Relaxed surfaces of SrBi2O4 (C2/m)

Miller indices refer to the conventional cell with roughly a = 19.9 Å, b = 4.4 Å, c = 6.1 Å, beta = 94.8°. A slab's termination, or an adsorbate's site, needn't be the most stable one. Unless it was free, the lattice is the bulk crystal's, which may come from another functional.

A (100) slab (8 Bi, 16 O and 4 Sr atoms), relaxed in r2SCAN:
28
Lattice="4.3355 0 0 0 6.2682 0 0 0 31.7447" pbc="T T F"
Bi 0 3.602 7.704
O 0 1.475 7.919
Bi 2.168 0.807 8.007
O 2.168 2.964 7.982
O 0 4.216 9.631
O 2.168 0.742 10.015
Sr 2.168 3.145 10.774
Sr 0 6.176 11.177
O 0 2.304 11.939
O 2.168 5.11 12.316
O 0 0.096 13.999
Bi 0 2.253 13.951
O 2.168 1.578 14.063
Bi 2.168 5.71 14.254
Bi 2.168 2.545 17.491
O 2.168 0.408 17.681
O 0 1.89 17.746
Bi 0 6.002 17.794
O 2.168 3.145 19.429
O 0 5.951 19.806
Sr 0 2.078 20.568
Sr 2.168 5.109 20.971
O 2.168 1.244 21.729
O 0 4.038 22.114
Bi 2.168 1.179 23.738
O 0 0.511 23.825
O 2.168 5.291 23.763
Bi 0 4.652 24.041
